Relaxed surfaces of Y3MoO6 (R-3)

Miller indices refer to the conventional cell with roughly a = 9.6 Å, c = 11.1 Å. A slab's termination, or an adsorbate's site, needn't be the most stable one. Unless it was free, the lattice is the bulk crystal's, which may come from another functional.

A (0001) slab with CO added as an adsorbate (1 C, 8 Mo, 49 O and 24 Y atoms, net moment 2 μB), relaxed in r2SCAN+U with the first 21 atoms held:
82
Lattice="9.4784 0 0 -0.0001 16.4173 0 0 0 22.6123" pbc="T T F"
Mo 0.054 16.238 6.084
O 2.866 2.834 7.14
O 5.926 4.173 7.148
O 5.475 0.944 7.159
O 1.147 12.418 7.197
O 3.624 6.705 7.285
O 7.727 11.253 7.256
O 8.434 15.045 7.306
O 1.667 16.152 7.307
O 8.8 1.569 7.439
O 0.677 9.288 7.488
O 6.677 7.993 7.629
Y 2.449 4.921 7.655
O 3.997 9.876 7.703
Y 3.927 16.015 7.777
Y 7.84 3.571 7.902
Y 7.141 13.245 7.876
Y 3.092 11.797 7.985
Mo 4.73 2.698 8.132
Mo 9.461 10.971 8.205
Y 8.674 7.799 8.378
Y 5.554 6.144 8.09
Y 2.578 8.342 8.234
Y 6.118 9.988 8.332
Y 7.172 0.345 8.411
Y 1.409 1.806 8.417
O 1.092 6.583 8.443
Y 0.886 14.209 8.421
O 0.581 3.858 8.499
O 5.315 12.201 8.542
O 3.104 14.017 8.59
O 5.782 14.965 8.579
O 7.75 5.635 8.878
O 3.55 1.12 9.215
O 3.933 4.454 9.154
O 8.736 12.772 9.231
O 6.641 2.419 9.265
O 8.294 9.682 9.411
O 1.616 11.09 9.448
Mo 0.136 5.362 9.875
Mo 4.724 13.71 9.93
O 5.262 6.749 10.241
O 7.778 0.077 10.538
O 2.757 8.535 10.483
O 5.827 9.727 10.546
O 1.092 1.515 10.589
O 0.732 14.693 10.602
O 8.996 7.193 10.817
O 6.368 13.394 11.214
O 8.548 4.181 11.253
Y 7.044 5.952 11.316
O 3.668 12.418 11.267
Y 3.394 0.963 11.447
Y 3.853 4.822 11.351
O 1.602 5.228 11.361
O 4.159 15.166 11.355
Y 6.984 2.473 11.473
Mo 4.686 8.21 11.544
Y 8.054 9.197 11.537
Y 2.224 10.649 11.505
Y 8.607 13.082 11.474
Mo 0.003 0.025 11.703
O 5.863 4.278 11.908
Y 1.581 7.394 11.882
Y 5.544 11.358 11.92
Y 0.864 3.127 12.035
Y 2.292 14.142 12.009
Y 6.352 15.546 11.993
O 5.481 1.076 12.136
O 2.996 2.973 12.171
O 6.578 7.821 12.367
O 7.686 11.208 12.433
O 1.051 12.361 12.442
O 3.638 6.841 12.468
O 0.657 9.305 12.471
O 8.788 1.603 12.634
O 4.073 9.851 12.55
O 1.767 16.195 12.592
O 8.383 14.923 12.654
Mo 0.002 11.014 14.033
C 6.68 15.242 14.638
O 7.155 15.153 15.655

A (0001) slab with CO added as an adsorbate (1 C, 8 Mo, 49 O and 24 Y atoms, net moment 2 μB), relaxed in r2SCAN+U with the first 21 atoms held:
82
Lattice="9.4784 0 0 -0.0001 16.4173 0 0 0 22.6123" pbc="T T F"
Mo 0.054 16.238 6.084
O 2.866 2.834 7.14
O 5.926 4.173 7.148
O 5.475 0.944 7.159
O 1.147 12.418 7.197
O 3.624 6.705 7.285
O 7.727 11.253 7.256
O 8.434 15.045 7.306
O 1.667 16.152 7.307
O 8.8 1.569 7.439
O 0.677 9.288 7.488
O 6.677 7.993 7.629
Y 2.449 4.921 7.655
O 3.997 9.876 7.703
Y 3.927 16.015 7.777
Y 7.84 3.571 7.902
Y 7.141 13.245 7.876
Y 3.092 11.797 7.985
Mo 4.73 2.698 8.132
Mo 9.461 10.971 8.205
Y 8.674 7.799 8.378
Y 5.554 6.146 8.088
Y 2.578 8.341 8.239
Y 6.117 9.991 8.338
Y 7.172 0.345 8.402
Y 1.41 1.805 8.421
O 1.091 6.583 8.442
Y 0.888 14.208 8.427
O 0.582 3.858 8.508
O 5.313 12.204 8.538
O 3.104 14.016 8.596
O 5.779 14.965 8.594
O 7.753 5.636 8.882
O 3.553 1.117 9.217
O 3.931 4.455 9.154
O 8.736 12.773 9.229
O 6.642 2.418 9.266
O 8.29 9.681 9.404
O 1.621 11.09 9.444
Mo 0.141 5.367 9.882
Mo 4.72 13.7 9.943
O 5.261 6.757 10.235
O 7.785 0.059 10.518
O 2.742 8.531 10.493
O 1.099 1.506 10.59
O 5.834 9.749 10.561
O 0.743 14.67 10.616
O 9.003 7.199 10.827
O 6.366 13.376 11.224
O 8.547 4.183 11.253
Y 3.844 4.826 11.35
Y 7.042 5.952 11.314
O 3.679 12.411 11.298
O 1.595 5.245 11.382
O 4.154 15.147 11.378
Y 3.392 0.951 11.45
Y 6.977 2.48 11.476
Mo 4.684 8.21 11.546
Y 8.046 9.194 11.523
Y 2.237 10.647 11.494
Y 8.609 13.088 11.472
Mo 0.005 0.016 11.704
O 5.856 4.283 11.903
Y 1.572 7.409 11.914
Y 0.862 3.124 12.034
Y 5.56 11.354 11.967
Y 2.287 14.123 12.04
Y 6.376 15.547 11.959
O 5.487 1.063 12.133
O 2.995 2.969 12.155
O 6.572 7.82 12.359
O 7.741 11.199 12.443
O 1.022 12.314 12.445
O 3.634 6.847 12.467
O 0.639 9.361 12.465
O 8.783 1.601 12.613
O 4.075 9.845 12.555
O 8.358 14.927 12.644
O 1.764 16.183 12.596
Mo 9.464 10.987 14.019
C 9.414 10.972 16.104
O 9.393 10.968 17.252

A (0001) slab (8 Mo, 48 O and 24 Y atoms, net moment 2 μB), relaxed in r2SCAN+U with the first 21 atoms held:
80
Lattice="9.4784 0 0 -0.0001 16.4173 0 0 0 22.6123" pbc="T T F"
Mo 0.054 16.238 6.084
O 2.866 2.834 7.14
O 5.926 4.173 7.148
O 5.475 0.944 7.159
O 1.147 12.418 7.197
O 3.624 6.705 7.285
O 7.727 11.253 7.256
O 8.434 15.045 7.306
O 1.667 16.152 7.307
O 8.8 1.569 7.439
O 0.677 9.288 7.488
O 6.677 7.993 7.629
Y 2.449 4.921 7.655
O 3.997 9.876 7.703
Y 3.927 16.015 7.777
Y 7.84 3.571 7.902
Y 7.141 13.245 7.876
Y 3.092 11.797 7.985
Mo 4.73 2.698 8.132
Mo 9.461 10.971 8.205
Y 8.674 7.799 8.378
Y 5.554 6.144 8.092
Y 2.578 8.342 8.235
Y 6.117 9.989 8.332
Y 7.172 0.347 8.402
Y 1.41 1.805 8.419
O 1.091 6.583 8.441
Y 0.885 14.21 8.421
O 0.581 3.857 8.5
O 5.314 12.202 8.538
O 3.102 14.017 8.591
O 5.782 14.966 8.582
O 7.75 5.635 8.877
O 3.554 1.118 9.217
O 3.934 4.454 9.153
O 8.736 12.772 9.232
O 6.641 2.419 9.266
O 8.294 9.683 9.412
O 1.616 11.087 9.448
Mo 0.134 5.362 9.874
Mo 4.724 13.708 9.93
O 5.262 6.748 10.244
O 7.785 0.073 10.522
O 2.756 8.533 10.484
O 5.822 9.724 10.546
O 1.1 1.507 10.588
O 0.733 14.692 10.604
O 8.996 7.192 10.819
O 6.37 13.389 11.208
O 8.547 4.183 11.254
Y 7.044 5.953 11.32
O 3.672 12.414 11.266
Y 3.853 4.82 11.351
O 1.604 5.226 11.355
O 4.168 15.161 11.362
Y 3.399 0.959 11.451
Y 6.982 2.478 11.478
Mo 4.686 8.209 11.548
Y 8.054 9.195 11.536
Y 2.224 10.648 11.506
Y 8.611 13.082 11.483
Mo 0.009 0.018 11.705
O 5.863 4.28 11.915
Y 1.581 7.39 11.882
Y 5.546 11.357 11.92
Y 0.865 3.123 12.03
Y 2.297 14.137 12.005
Y 6.382 15.552 11.953
O 5.49 1.067 12.144
O 2.997 2.968 12.17
O 6.578 7.823 12.37
O 7.688 11.203 12.433
O 1.055 12.361 12.441
O 3.636 6.839 12.47
O 0.659 9.303 12.47
O 8.786 1.602 12.621
O 4.073 9.852 12.552
O 1.769 16.188 12.593
O 8.359 14.924 12.651
Mo 9.473 10.989 14.032

A (0001) slab with H2O added as an adsorbate (2 H, 8 Mo, 49 O and 24 Y atoms, net moment 2 μB), relaxed in r2SCAN+U with the first 21 atoms held:
83
Lattice="9.4784 0 0 -0.0001 16.4173 0 0 0 22.6123" pbc="T T F"
Mo 0.054 16.238 6.084
O 2.866 2.834 7.14
O 5.926 4.173 7.148
O 5.475 0.944 7.159
O 1.147 12.418 7.197
O 3.624 6.705 7.285
O 7.727 11.253 7.256
O 8.434 15.045 7.306
O 1.667 16.152 7.307
O 8.8 1.569 7.439
O 0.677 9.288 7.488
O 6.677 7.993 7.629
Y 2.449 4.921 7.655
O 3.997 9.876 7.703
Y 3.927 16.015 7.777
Y 7.84 3.571 7.902
Y 7.141 13.245 7.876
Y 3.092 11.797 7.985
Mo 4.73 2.698 8.132
Mo 9.461 10.971 8.205
Y 8.674 7.799 8.378
Y 5.551 6.147 8.09
Y 2.573 8.345 8.256
Y 6.117 9.987 8.327
Y 7.173 0.343 8.413
Y 1.408 1.803 8.423
O 1.089 6.58 8.444
Y 0.885 14.219 8.4
O 0.582 3.856 8.527
O 5.316 12.205 8.536
O 3.096 14.021 8.607
O 5.783 14.968 8.558
O 7.755 5.638 8.893
O 3.551 1.12 9.223
O 3.926 4.451 9.155
O 8.75 12.773 9.208
O 6.647 2.413 9.274
O 8.295 9.678 9.41
O 1.628 11.063 9.433
Mo 0.145 5.374 9.898
Mo 4.739 13.72 9.92
O 5.241 6.743 10.239
O 2.704 8.524 10.521
O 5.815 9.72 10.533
O 7.767 0.03 10.561
O 1.076 1.486 10.601
O 0.703 14.737 10.578
O 9.012 7.205 10.851
O 3.689 12.414 11.238
O 6.376 13.418 11.199
O 8.542 4.182 11.262
Y 3.837 4.842 11.347
Y 7.036 5.955 11.312
O 1.586 5.256 11.413
Y 8.609 13.073 11.413
O 4.192 15.175 11.356
Y 3.406 0.96 11.455
Y 6.971 2.482 11.488
Mo 4.671 8.213 11.547
Y 8.036 9.197 11.535
Y 2.234 10.66 11.496
Mo 0.012 0.014 11.729
O 5.848 4.283 11.904
Y 5.551 11.359 11.909
Y 2.303 14.136 11.935
Y 0.855 3.126 12.035
Y 1.563 7.416 11.977
Y 6.383 15.545 12.009
O 2.988 2.972 12.146
O 5.49 1.064 12.174
O 7.699 11.223 12.327
O 1.055 12.385 12.301
O 6.558 7.821 12.351
O 3.63 6.848 12.484
O 4.079 9.856 12.54
O 8.777 1.598 12.636
O 0.631 9.38 12.571
O 1.77 16.17 12.6
O 8.384 14.866 12.761
Mo 0.025 10.988 13.966
H 8.685 13.809 14.096
O 8.75 13.034 14.739
H 9.097 13.379 15.565

A (0001) slab with H2O added as an adsorbate (2 H, 8 Mo, 49 O and 24 Y atoms, net moment 2 μB), relaxed in r2SCAN+U with the first 21 atoms held:
83
Lattice="9.4784 0 0 -0.0001 16.4173 0 0 0 22.6123" pbc="T T F"
Mo 0.054 16.238 6.084
O 2.866 2.834 7.14
O 5.926 4.173 7.148
O 5.475 0.944 7.159
O 1.147 12.418 7.197
O 3.624 6.705 7.285
O 7.727 11.253 7.256
O 8.434 15.045 7.306
O 1.667 16.152 7.307
O 8.8 1.569 7.439
O 0.677 9.288 7.488
O 6.677 7.993 7.629
Y 2.449 4.921 7.655
O 3.997 9.876 7.703
Y 3.927 16.015 7.777
Y 7.84 3.571 7.902
Y 7.141 13.245 7.876
Y 3.092 11.797 7.985
Mo 4.73 2.698 8.132
Mo 9.461 10.971 8.205
Y 8.674 7.799 8.378
Y 5.554 6.145 8.089
Y 2.579 8.343 8.234
Y 6.118 9.989 8.336
Y 7.171 0.342 8.421
Y 1.407 1.807 8.413
O 1.093 6.584 8.445
Y 0.887 14.21 8.419
O 0.58 3.86 8.499
O 5.316 12.201 8.541
O 3.104 14.017 8.589
O 5.781 14.964 8.57
O 7.749 5.635 8.878
O 3.545 1.124 9.212
O 3.933 4.455 9.155
O 8.739 12.772 9.228
O 6.644 2.415 9.268
O 8.293 9.682 9.41
O 1.616 11.09 9.447
Mo 0.134 5.364 9.875
Mo 4.727 13.711 9.927
O 5.262 6.754 10.24
O 2.758 8.539 10.483
O 7.767 0.049 10.559
O 1.079 1.518 10.585
O 5.828 9.737 10.554
O 0.731 14.697 10.601
O 8.995 7.195 10.817
O 6.373 13.403 11.212
O 8.543 4.184 11.253
Y 7.042 5.956 11.316
O 3.672 12.422 11.268
O 4.155 15.174 11.345
Y 3.385 0.969 11.439
Y 3.85 4.826 11.35
O 1.599 5.232 11.362
Y 6.979 2.475 11.474
Mo 4.687 8.217 11.546
Y 8.052 9.2 11.535
Y 2.227 10.653 11.504
Y 8.61 13.082 11.465
Mo 0.004 0.026 11.702
O 5.86 4.281 11.911
Y 1.581 7.398 11.881
Y 5.547 11.369 11.936
Y 0.858 3.131 12.033
Y 2.292 14.145 12.011
Y 6.31 15.547 12.031
O 5.467 1.088 12.126
O 2.988 2.977 12.169
O 6.577 7.824 12.368
O 7.694 11.212 12.423
O 1.052 12.362 12.434
O 3.637 6.846 12.467
O 0.658 9.309 12.47
O 8.784 1.604 12.638
O 4.074 9.856 12.554
O 1.768 16.201 12.59
O 8.432 14.907 12.695
Mo 0.005 11.004 14.03
H 7.572 15.02 13.987
O 6.622 15.116 14.375
H 6.626 15.812 15.037

A (0001) slab with H2O added as an adsorbate (2 H, 8 Mo, 49 O and 24 Y atoms, net moment 2 μB), relaxed in r2SCAN+U with the first 21 atoms held:
83
Lattice="9.4784 0 0 -0.0001 16.4173 0 0 0 22.6123" pbc="T T F"
Mo 0.054 16.238 6.084
O 2.866 2.834 7.14
O 5.926 4.173 7.148
O 5.475 0.944 7.159
O 1.147 12.418 7.197
O 3.624 6.705 7.285
O 7.727 11.253 7.256
O 8.434 15.045 7.306
O 1.667 16.152 7.307
O 8.8 1.569 7.439
O 0.677 9.288 7.488
O 6.677 7.993 7.629
Y 2.449 4.921 7.655
O 3.997 9.876 7.703
Y 3.927 16.015 7.777
Y 7.84 3.571 7.902
Y 7.141 13.245 7.876
Y 3.092 11.797 7.985
Mo 4.73 2.698 8.132
Mo 9.461 10.971 8.205
Y 8.674 7.799 8.378
Y 5.553 6.142 8.089
Y 2.578 8.336 8.24
Y 6.117 9.985 8.328
Y 7.164 0.349 8.435
Y 1.41 1.807 8.424
O 1.094 6.591 8.435
Y 0.896 14.214 8.425
O 0.583 3.864 8.519
O 5.319 12.192 8.54
O 5.777 14.951 8.549
O 3.108 14.011 8.592
O 7.755 5.648 8.88
O 3.549 1.117 9.219
O 3.931 4.462 9.157
O 8.738 12.762 9.215
O 6.644 2.425 9.268
O 8.293 9.686 9.407
O 1.618 11.09 9.448
Mo 0.145 5.381 9.887
Mo 4.738 13.709 9.918
O 5.255 6.772 10.234
O 2.728 8.537 10.51
O 5.827 9.733 10.546
O 7.629 0.048 10.593
O 1.073 1.482 10.585
O 0.742 14.599 10.631
O 9.015 7.223 10.839
O 8.527 4.205 11.23
O 6.391 13.419 11.208
Y 7.035 5.947 11.311
O 3.689 12.416 11.273
O 4.186 15.17 11.327
Y 3.823 4.824 11.359
O 1.578 5.282 11.408
Y 8.596 13.053 11.387
Y 3.364 0.977 11.484
Y 6.962 2.469 11.512
Mo 4.689 8.208 11.549
Y 8.05 9.195 11.521
Y 2.28 10.633 11.474
Mo 0.03 0.017 11.697
O 5.839 4.305 11.921
Y 1.572 7.416 11.949
Y 5.561 11.366 11.922
Y 0.803 3.117 12.046
Y 2.324 14.167 12.029
Y 6.292 15.593 12.011
O 5.436 1.086 12.236
O 2.957 2.994 12.152
O 7.719 11.217 12.346
O 6.579 7.831 12.366
O 1.039 12.308 12.412
O 3.633 6.861 12.486
O 8.73 1.711 12.645
O 0.654 9.405 12.572
O 4.099 9.86 12.559
O 1.897 16.174 12.652
O 8.336 14.868 12.842
H 8.59 14.44 13.69
Mo 0.132 11.169 13.882
O 8.846 12.891 14.764
H 9.284 13.196 15.562

A (0001) slab (8 Mo, 48 O and 24 Y atoms, net moment 2 μB), relaxed in r2SCAN+U with the first 21 atoms held:
80
Lattice="9.4784 0 0 -0.0001 16.4173 0 0 0 22.6123" pbc="T T F"
Mo 0.054 16.238 6.084
O 2.866 2.834 7.14
O 5.926 4.173 7.148
O 5.475 0.944 7.159
O 1.147 12.418 7.197
O 3.624 6.705 7.285
O 7.727 11.253 7.256
O 8.434 15.045 7.306
O 1.667 16.152 7.307
O 8.8 1.569 7.439
O 0.677 9.288 7.488
O 6.677 7.993 7.629
Y 2.449 4.921 7.655
O 3.997 9.876 7.703
Y 3.927 16.015 7.777
Y 7.84 3.571 7.902
Y 7.141 13.245 7.876
Y 3.092 11.797 7.985
Mo 4.73 2.698 8.132
Mo 9.461 10.971 8.205
Y 8.674 7.799 8.378
Y 5.553 6.137 8.086
Y 2.579 8.335 8.234
Y 6.117 9.99 8.325
Y 7.164 0.35 8.423
Y 1.411 1.801 8.429
O 1.096 6.597 8.447
Y 0.896 14.211 8.435
O 0.584 3.871 8.514
O 5.316 12.182 8.532
O 3.115 14.003 8.575
O 5.774 14.943 8.565
O 7.752 5.651 8.888
O 3.561 1.115 9.219
O 3.936 4.47 9.157
O 8.735 12.76 9.219
O 6.635 2.438 9.255
O 8.291 9.683 9.41
O 1.62 11.082 9.461
Mo 0.142 5.372 9.886
Mo 4.729 13.694 9.922
O 5.266 6.79 10.231
O 2.725 8.542 10.52
O 7.631 0.113 10.551
O 1.1 1.484 10.575
O 5.85 9.738 10.569
O 0.803 14.536 10.636
O 9.011 7.226 10.851
O 8.54 4.195 11.233
O 6.381 13.354 11.197
Y 7.037 5.914 11.307
O 3.679 12.388 11.289
O 4.185 15.132 11.348
Y 3.83 4.779 11.363
O 1.594 5.264 11.387
Y 3.387 0.952 11.49
Y 6.972 2.423 11.499
Y 7.995 9.171 11.497
Y 2.315 10.637 11.462
Y 8.605 13.096 11.451
Mo 4.691 8.189 11.557
Mo 0.008 16.383 11.68
O 5.847 4.284 11.912
Y 1.585 7.366 11.922
Y 5.572 11.367 11.946
Y 0.808 3.069 12.04
Y 6.368 15.559 11.998
Y 2.334 14.183 12.086
O 5.457 1.059 12.237
O 2.968 2.974 12.171
O 6.57 7.803 12.378
O 3.636 6.841 12.487
O 7.733 11.176 12.479
O 8.734 1.68 12.631
O 0.636 9.353 12.613
O 4.096 9.85 12.566
O 1.049 12.275 12.599
O 8.342 14.841 12.659
O 1.902 16.175 12.655
Mo 0.19 10.928 13.82
